Hexagonal TiHfZr7 from first principles

This crystal was derived from ScZr8 (P6/mmm; itself a constructed crystal) by replacing Sc by Ti, then replacing 12.5% of the Zr by Hf in an ordered pattern.

How was it computed?
We optimised the atoms and lattice with plane-wave r2SCAN in our DFT code, keeping the symmetry. For comparison we relaxed it with the hybrid HSE06 (our DFT code), PBEsol (our DFT code) and the machine-learned potential PET-OMAD-S.

Computing times, on virtual CPUs of a shared AMD EPYC server
Method | k-points | One run
r2SCAN (our DFT code) | 5×5×11 | 86 s on 1 CPU
r2SCAN (VASP) | 5×5×11 | not given
PBEsol (our DFT code) | 5×5×11 | 60 s on 1 CPU
r2SCAN+rVV10 (our DFT code) | 5×5×11 | 48 s on 1 CPU
OFR2 (VASP) | 5×5×11 | not given
HSE06 (our DFT code) | 5×5×10 | 78 s on 8 CPUs
PET-OMAD-S | n/a | under 1 s on 1 CPU
PBEsol+DMFT (w2dynamics) | 10×4×4 | not given
One run is the wall time to compute the 9-atom cell from scratch, at fixed geometry with those k-points, plus any analysis of its bands, orbitals and charges, which differs between methods. DMFT's k-points and times are for primitive cells, which can have fewer atoms, and one run covers its bands and all the iterations of its loop.

HSE06 tends to make a metal's bands too wide and its moments too large, so a GGA is often nearer to measurement. The density of states is a broadened average over interpolated bands, and can be 20% or more from the value at the Fermi level itself.

Where are the atoms?
The crystal is hexagonal (P-6m2). Its primitive cell in POSCAR format:
TiHfZr7
1.0
8.6263 0 0
-4.3132 7.4706 0
0 0 3.1013
Ti Hf Zr
1 1 7
Direct
0 0 0
0.3333 0.6667 0
0.6667 0.3333 0
0.3283 0.9987 0.5
0.6704 0.9987 0.5
0.3283 0.3296 0.5
0.6704 0.6717 0.5
0.0013 0.3296 0.5
0.0013 0.6717 0.5

What does the calculation predict?
Method | Formation energy (eV/atom) | Volume per atom (Å³) | Bulk modulus (GPa) | Density of states within 0.4 eV of E_F (states/eV per atom)
r2SCAN | 0.007 | 22.21 | n/a | 0.95
HSE06 | 0.025 | 22.18 | n/a | 0.69
PBEsol | 0.006 | 21.38 | n/a | 1.05
PET-OMAD-S | 0.014 | 21.44 | 97 | n/a

It has no band gap in r2SCAN. It has none in HSE06 either. Dynamical mean-field theory (PBEsol+DMFT in w2dynamics; U = 3.7 eV and J = 0.57 eV on Ti d) describes the paramagnet at 600 K. Such results depend on U and J. The paramagnet is a Fermi liquid. It has a mass enhancement of 1.1 and no large unscreened d moment.

What is known of its stability?
At 0 K, PET-OMAD-S finds no imaginary vibration in a supercell of 36 atoms. Its r2SCAN energy of mixing from TiZr8 and TiHf8 in the P6/mmm structure is −17 meV/atom.